Relaxed crystal structures

NaGa5Ti2O12 (Pbam), relaxed in r2SCAN:
{"group": "Pbam", "cell": {"a": 9.36, "b": 15.648, "c": 2.995}, "sites": [["Na", "2a", 0, 0, 0], ["Ga", "2d", 0, 0.5, 0.5], ["Ga", "4g", 0.1957, 0.3533, 0], ["Ga", "4h", 0.008, 0.8015, 0.5], ["Ti", "4g", 0.2286, 0.6433, 0], ["O", "4g", 0.1047, 0.5545, 0], ["O", "4g", 0.1127, 0.2453, 0], ["O", "4g", 0.107, 0.8573, 0], ["O", "4h", 0.1414, 0.7055, 0.5], ["O", "4h", 0.1389, 0.4088, 0.5], ["O", "4h", 0.1442, 0.1043, 0.5]]}

Na2TiWO6 (P21/c), relaxed in r2SCAN:
{"group": "P2_1/n", "cell": {"a": 5.354, "b": 5.398, "c": 7.611, "beta": 90}, "sites": [["Ti", "2a", 0, 0, 0], ["W", "2d", 0, 0, 0.5], ["Na", "4e", 0.5039, 0.9762, 0.2501], ["O", "4e", 0.0612, 0.0104, 0.2526], ["O", "4e", 0.7124, 0.2185, 0.0315], ["O", "4e", 0.2181, 0.2866, 0.969]]}

Na4Ti3OsO12 (P21/c), relaxed in r2SCAN:
{"group": "P2_1/n", "cell": {"a": 7.58, "b": 7.592, "c": 7.571, "beta": 90.49}, "sites": [["Os", "2a", 0, 0, 0], ["Ti", "2b", 0.5, 0, 0], ["Ti", "2d", 0, 0, 0.5], ["Ti", "2c", 0.5, 0, 0.5], ["Na", "4e", 0.2381, 0.2468, 0.2688], ["Na", "4e", 0.2372, 0.2522, 0.7611], ["O", "4e", 0.0357, 0.2381, 0.0282], ["O", "4e", 0.9624, 0.0336, 0.7618], ["O", "4e", 0.2374, 0.9694, 0.9612], ["O", "4e", 0.4775, 0.25, 0.9631], ["O", "4e", 0.4637, 0.0325, 0.2497], ["O", "4e", 0.7497, 0.9707, 0.4632]]}

Na4Ti3OsO12 (Pc), no spin, relaxed in r2SCAN:
{"group": "Pn", "cell": {"a": 7.599, "b": 7.603, "c": 7.585, "beta": 90.56}, "sites": [["Os", "2a", 0.003, 0.7508, 0.997], ["Ti", "2a", 0.5038, 0.7556, 0.9849], ["Ti", "2a", 0.0151, 0.744, 0.5011], ["Ti", "2a", 0.5115, 0.7485, 0.4845], ["Na", "2a", 0.2434, 0.9955, 0.2614], ["Na", "2a", 0.7671, 0.502, 0.7237], ["Na", "2a", 0.244, 0.0044, 0.7559], ["Na", "2a", 0.7709, 0.4991, 0.234], ["O", "2a", 0.0386, 0.9885, 0.0249], ["O", "2a", 0.9669, 0.5128, 0.9686], ["O", "2a", 0.9653, 0.7854, 0.7595], ["O", "2a", 0.0399, 0.7184, 0.2355], ["O", "2a", 0.239, 0.7182, 0.9579], ["O", "2a", 0.765, 0.7798, 0.0343], ["O", "2a", 0.4785, -0.0044, 0.9607], ["O", "2a", 0.5249, 0.4957, 0.0363], ["O", "2a", 0.4632, 0.7782, 0.2481], ["O", "2a", 0.537, 0.7116, 0.7489], ["O", "2a", 0.7503, 0.7232, 0.4602], ["O", "2a", 0.2513, 0.7836, 0.5354]]}

Na4Ti3OsO12 (Pc), relaxed in r2SCAN:
{"group": "Pn", "cell": {"a": 7.599, "b": 7.603, "c": 7.584, "beta": 90.56}, "sites": [["Os", "2a", 0.003, 0.7508, 0.997], ["Ti", "2a", 0.5038, 0.7556, 0.9849], ["Ti", "2a", 0.0151, 0.744, 0.5011], ["Ti", "2a", 0.5116, 0.7485, 0.4846], ["Na", "2a", 0.2434, 0.9955, 0.2614], ["Na", "2a", 0.7671, 0.502, 0.7237], ["Na", "2a", 0.244, 0.0044, 0.7559], ["Na", "2a", 0.7709, 0.4991, 0.234], ["O", "2a", 0.0386, 0.9885, 0.0248], ["O", "2a", 0.9669, 0.5128, 0.9686], ["O", "2a", 0.9653, 0.7854, 0.7595], ["O", "2a", 0.04, 0.7184, 0.2355], ["O", "2a", 0.239, 0.7182, 0.9579], ["O", "2a", 0.765, 0.7798, 0.0343], ["O", "2a", 0.4786, -0.0044, 0.9607], ["O", "2a", 0.5249, 0.4957, 0.0363], ["O", "2a", 0.4632, 0.7782, 0.2481], ["O", "2a", 0.537, 0.7116, 0.7489], ["O", "2a", 0.7503, 0.7232, 0.4602], ["O", "2a", 0.2513, 0.7836, 0.5354]]}

Na4Ti3OsO12 (Pc), relaxed in PBEsol:
{"group": "Pn", "cell": {"a": 7.599, "b": 7.608, "c": 7.578, "beta": 90.43}, "sites": [["Os", "2a", 0.003, 0.7506, 0.997], ["Ti", "2a", 0.5038, 0.7553, 0.9863], ["Ti", "2a", 0.014, 0.7444, 0.5005], ["Ti", "2a", 0.5108, 0.749, 0.486], ["Na", "2a", 0.2448, 0.9959, 0.2586], ["Na", "2a", 0.7655, 0.502, 0.7269], ["Na", "2a", 0.2467, 0.004, 0.7544], ["Na", "2a", 0.7678, 0.4991, 0.2358], ["O", "2a", 0.0342, 0.9895, 0.024], ["O", "2a", 0.9713, 0.5117, 0.9697], ["O", "2a", 0.967, 0.7834, 0.7585], ["O", "2a", 0.0382, 0.7202, 0.2367], ["O", "2a", 0.2403, 0.722, 0.9597], ["O", "2a", 0.7637, 0.7761, 0.0328], ["O", "2a", 0.481, -0.004, 0.9633], ["O", "2a", 0.5222, 0.4961, 0.0337], ["O", "2a", 0.4644, 0.776, 0.2477], ["O", "2a", 0.535, 0.7132, 0.7483], ["O", "2a", 0.7509, 0.7271, 0.462], ["O", "2a", 0.2516, 0.7807, 0.5339]]}

Na4Ti3OsO12 (R3c), no spin, relaxed in r2SCAN:
{"group": "R3c", "cell": {"a": 10.756, "c": 13.25}, "sites": [["Os", "6a", 0, 0, 0.001], ["Ti", "18b", 0.5011, 0.0056, 0.0081], ["Na", "6a", 0, 0, 0.2567], ["Na", "18b", 0.502, -0.0006, 0.2603], ["O", "18b", 0.9519, 0.8424, 0.0796], ["O", "18b", 0.0495, 0.1583, 0.9201], ["O", "18b", 0.7202, -0.0014, 0.247], ["O", "18b", 0.2211, 0.0004, 0.2476]]}

Na3Ti2ReO9 (P21/c), no spin, relaxed in r2SCAN:
{"group": "P2_1/c", "cell": {"a": 9.301, "b": 5.333, "c": 16.169, "beta": 125.28}, "sites": [["Re", "2a", 0, 0, 0], ["Re", "2d", 0.5, 0.5, 0], ["Ti", "4e", 0.5094, -0.0079, 0.1753], ["Ti", "4e", 0.0075, 0.4993, 0.1753], ["Na", "4e", 0.2478, 0.5033, 0.0736], ["Na", "4e", 0.2526, 0.9922, 0.2416], ["Na", "4e", 0.7501, 0.0034, 0.0912], ["O", "4e", 0.2424, 0.0602, 0.0835], ["O", "4e", 0.7426, 0.56, 0.0769], ["O", "4e", 0.0293, 0.7229, 0.0793], ["O", "4e", 0.9683, 0.2091, 0.0813], ["O", "4e", 0.5298, 0.2931, 0.102], ["O", "4e", 0.4691, 0.779, 0.0586], ["O", "4e", 0.2497, 0.433, 0.2542], ["O", "4e", 0.9652, 0.2889, 0.2511], ["O", "4e", 0.4653, 0.7131, 0.2267]]}

Na3Ti2TcO9 (P21/c), relaxed in r2SCAN:
{"group": "P2_1/c", "cell": {"a": 9.288, "b": 5.324, "c": 16.148, "beta": 125.28}, "sites": [["Tc", "2a", 0, 0, 0], ["Tc", "2d", 0.5, 0.5, 0], ["Ti", "4e", 0.5091, -0.0112, 0.1747], ["Ti", "4e", 0.0068, 0.4978, 0.1751], ["Na", "4e", 0.247, 0.5036, 0.0726], ["Na", "4e", 0.2524, 0.9906, 0.2407], ["Na", "4e", 0.7496, 0.0028, 0.0908], ["O", "4e", 0.2424, 0.0608, 0.0834], ["O", "4e", 0.7428, 0.5601, 0.0769], ["O", "4e", 0.0297, 0.7232, 0.0794], ["O", "4e", 0.968, 0.2101, 0.0815], ["O", "4e", 0.5297, 0.2946, 0.1019], ["O", "4e", 0.4687, 0.7812, 0.0584], ["O", "4e", 0.2498, 0.4307, 0.2546], ["O", "4e", 0.9643, 0.2905, 0.2515], ["O", "4e", 0.4639, 0.7123, 0.2261]]}

Na2ThTi3O9 (P-3c1), relaxed in r2SCAN:
{"group": "P-3c1", "cell": {"a": 5.425, "c": 13.288}, "sites": [["Th", "2a", 0, 0, 0.25], ["Na", "4d", "1/3", "2/3", 0.4106], ["Ti", "2b", 0, 0, 0], ["Ti", "4d", "1/3", "2/3", 0.1583], ["O", "6f", 0.572, 0, 0.25], ["O", "12g", 0.096, 0.3205, 0.0897]]}

Na2ThTi3O9 (P21/c), relaxed in r2SCAN:
{"group": "P2_1/c", "cell": {"a": 9.386, "b": 5.39, "c": 16.366, "beta": 125.24}, "sites": [["Ti", "2a", 0, 0, 0], ["Ti", "2d", 0.5, 0.5, 0], ["Ti", "4e", 0.4918, -0.0105, 0.1564], ["Ti", "4e", 0.988, 0.5012, 0.1598], ["Na", "4e", 0.2517, 0.5045, 0.0756], ["Th", "4e", 0.2521, 0.9955, 0.2409], ["Na", "4e", 0.7525, 0.008, 0.0943], ["O", "4e", 0.248, 0.0725, 0.0921], ["O", "4e", 0.7498, 0.5706, 0.087], ["O", "4e", 0.0463, 0.7264, 0.0909], ["O", "4e", 0.9752, 0.2103, 0.0899], ["O", "4e", 0.5353, 0.2948, 0.1088], ["O", "4e", 0.4612, 0.782, 0.0589], ["O", "4e", 0.2527, 0.4262, 0.2574], ["O", "4e", 0.9597, 0.2971, 0.251], ["O", "4e", 0.4631, 0.7313, 0.2276]]}

Na2ThTi3O9 (Pnma), relaxed in r2SCAN:
{"group": "Pbnm", "cell": {"a": 5.384, "b": 5.407, "c": 23.766}, "sites": [["Ti", "4a", 0, 0, 0], ["Ti", "8d", -0.0049, -0.0139, 0.1572], ["Na", "8d", 0.4969, 1.0048, 0.0678], ["Th", "4c", 0.4976, 0.0156, 0.25], ["O", "8d", 0.06, -0.0027, 0.0852], ["O", "4c", 0.9232, 0.9621, 0.25], ["O", "8d", 0.754, 0.2539, 0.0082], ["O", "8d", 0.7013, 0.1787, 0.1615], ["O", "8d", 0.2202, 0.254, 0.1854]]}

Na2ThTi3O9 (Pnma), relaxed in r2SCAN:
{"group": "Pbnm", "cell": {"a": 5.446, "b": 16.336, "c": 7.647}, "sites": [["Ti", "4a", 0, 0, 0], ["Ti", "8d", 0.4809, 0.1738, -0.001], ["Th", "4c", 0.5029, 0.9915, 0.25], ["Na", "4c", 0.9898, 0.1626, 0.25], ["Na", "4c", 0.4944, 0.325, 0.25], ["O", "4c", 0.0646, 0.0119, 0.25], ["O", "4c", 0.4389, 0.1551, 0.25], ["O", "4c", 0.0623, 0.3437, 0.25], ["O", "8d", 0.7009, 0.0651, 0.0197], ["O", "8d", 0.222, 0.0899, 0.9516], ["O", "8d", 0.2743, 0.2608, 0.9707]]}
